Relaxed crystal structures

Y3ScO6 (Ia-3), relaxed in r2SCAN:
{"group": "Ia-3", "cell": {"a": 10.421}, "sites": [["Y", "24d", 0.2856, 0, 0.25], ["Sc", "8a", 0, 0, 0], ["O", "48e", 0.0921, 0.1357, 0.6277]]}

Ta3O6N (Cm), relaxed in r2SCAN:
{"group": "Cm", "cell": {"a": 20.724, "b": 3.855, "c": 11.924, "beta": 120}, "sites": [["Ta", "2a", 0, 0, 0], ["Ta", "2a", 0.0238, 0, 0.7457], ["Ta", "2a", 0.1027, 0, 0.3717], ["Ta", "2a", 0.2098, 0, 0.7411], ["Ta", "2a", 0.6284, 0, 0.0036], ["Ta", "2a", 0.7354, 0, 0.3705], ["Ta", "2a", 0.8113, 0, 0.0002], ["Ta", "2a", 0.8391, 0, 0.7391], ["Ta", "2a", 0.9199, 0, 0.373], ["O", "2a", 0.0184, 0, 0.3846], ["O", "2a", 0.0474, 0, 0.1844], ["O", "2a", 0.1269, 0, 0.7587], ["O", "2a", 0.1661, 0, 0.5629], ["O", "2a", 0.2104, 0, 0.37], ["O", "2a", 0.2946, 0, 0.9596], ["O", "2a", 0.3216, 0, 0.7477], ["O", "2a", 0.4187, 0, 0.3721], ["O", "2a", 0.5175, 0, 0.0019], ["O", "2a", 0.5477, 0, 0.7915], ["O", "2a", 0.6287, 0, 0.3742], ["O", "2a", 0.6715, 0, 0.1816], ["O", "2a", 0.7153, 0, 0.9959], ["O", "2a", 0.7904, 0, 0.559], ["O", "2a", 0.8199, 0, 0.3586], ["O", "2a", 0.8718, 0, 0.1776], ["O", "2a", 0.8957, 0, 0.9591], ["O", "2a", 0.9689, 0, 0.5671], ["N", "2a", 0.0923, 0, 0.969], ["N", "2a", 0.7481, 0, 0.7832], ["N", "2a", 0.9438, 0, 0.7915]]}

TiNb3O6 (R-3), relaxed in r2SCAN:
{"group": "R-3", "cell": {"a": 7.924, "c": 14.418}, "sites": [["Ti", "6c", 0, 0, 0.2264], ["Nb", "18f", 0.0215, 0.2172, 0.4222], ["O", "18f", 0.0273, 0.2068, 0.6731], ["O", "18f", 0.0759, 0.237, 0.1664]]}

InB3O6 (C2), relaxed in r2SCAN:
{"group": "C2", "cell": {"a": 6.169, "b": 5.973, "c": 6.522, "beta": 93.1}, "sites": [["In", "2a", 0, 0, 0], ["B", "2b", 0, 0.9042, 0.5], ["B", "4c", 0.2184, 0.2054, 0.7054], ["O", "4c", 0.0514, 0.0472, 0.6829], ["O", "4c", 0.1851, 0.7701, 0.4622], ["O", "4c", 0.2475, 0.7648, 0.0918]]}

InB3O6 (Ibam), relaxed in r2SCAN:
{"group": "Ibam", "cell": {"a": 5.938, "b": 8.257, "c": 7.544}, "sites": [["In", "4a", 0, 0, 0.25], ["B", "4b", 0.5, 0, 0.25], ["B", "8j", 0.1275, 0.3094, 0], ["O", "8j", 0.074, 0.1517, 0], ["O", "16k", 0.158, 0.396, 0.1551]]}

Ba3SeO6 (R-3), relaxed in r2SCAN:
{"group": "R-3", "cell": {"a": 6.13, "c": 14.603}, "sites": [["Ba", "3a", 0, 0, 0], ["Ba", "6c", 0, 0, 0.2531], ["Se", "3b", 0, 0, 0.5], ["O", "18f", 0.0591, 0.4831, 0.2385]]}

Ba3SeO6 (C2/m), relaxed in r2SCAN:
{"group": "C2/m", "cell": {"a": 10.462, "b": 6.009, "c": 6.148, "beta": 124.96}, "sites": [["Ba", "2a", 0, 0, 0], ["Ba", "4i", 0.2458, 0, 0.7417], ["Se", "2d", 0, 0.5, 0.5], ["O", "4i", 0.2922, 0, 0.2389], ["O", "8j", 0.0297, 0.2864, 0.3241]]}
